Computed properties of La3CoGa5 (P-62m)

La3CoGa5 was derived from Sc3PtGa5 (P-62m; itself a constructed crystal) by replacing Sc by La, then replacing Pt by Co.

Method
VASP relaxed the cell in r2SCAN, with PBE PAW potentials (Co, Ga_d, La), a 450 eV cutoff, Gaussian smearing of 0.1 eV. A copy was also relaxed with PBEsol (VASP) and the machine-learned potential PET-OMat-S.

Computing times, on virtual CPUs of a shared AMD EPYC server
Method | k-points | One run
r2SCAN (VASP) | 6×6×8 | not given
PBEsol (VASP) | 6×6×8 | not given
MVS (VASP) | 6×6×8 | not given
PET-OMat-S | n/a | under 1 s on 1 CPU
PBEsol+DMFT (w2dynamics) | 8×6×6 | 9.1 min on 8 CPUs
One run is the wall time to compute the 9-atom cell from scratch, at fixed geometry with those k-points, plus any analysis of its bands, orbitals and charges, which differs between methods. DMFT's k-points and times are for primitive cells, which can have fewer atoms, and one run covers its bands and all the iterations of its loop.

The properties listed below are for a state with no moment on Co. The density of states is a broadened average over interpolated bands, and can be 20% or more from the value at the Fermi level itself.

Properties
Method | Formation energy (eV/atom) | Volume per atom (Å³) | Bulk modulus (GPa) | Density of states at E_F (states/eV per atom)
r2SCAN | −0.573 | 21.90 | n/a | 0.60
PBEsol | −0.562 | 21.02 | n/a | 0.69
PET-OMat-S | −0.543 | 22.08 | 63 | n/a

It has no band gap in r2SCAN, and the states at the Fermi level are mainly Ga p, La d and Co d. Dynamical mean-field theory (PBEsol+DMFT in w2dynamics; U = 7.3 eV and J = 0.88 eV on Co d; no 4f states) describes the paramagnet at 600 K. Such results depend on U and J. The paramagnet is a Fermi liquid. It has a mass enhancement of 1.1 and no large unscreened d moment.

Stability
At 0 K, PET-OMat-S finds no imaginary vibration in a supercell of 18 atoms.

Structure
data_La3CoGa5
_symmetry_space_group_name_H-M 'P-62m'
_symmetry_Int_Tables_number 189
_cell_length_a 7.129
_cell_length_b 7.129
_cell_length_c 4.478
_cell_angle_alpha 90
_cell_angle_beta 90
_cell_angle_gamma 120
loop_
_atom_site_label
_atom_site_fract_x
_atom_site_fract_y
_atom_site_fract_z
La1 0 0.3898 0
Ga1 0.3333 0.6667 0.5
Ga2 0 0.7751 0.5
Co1 0 0 0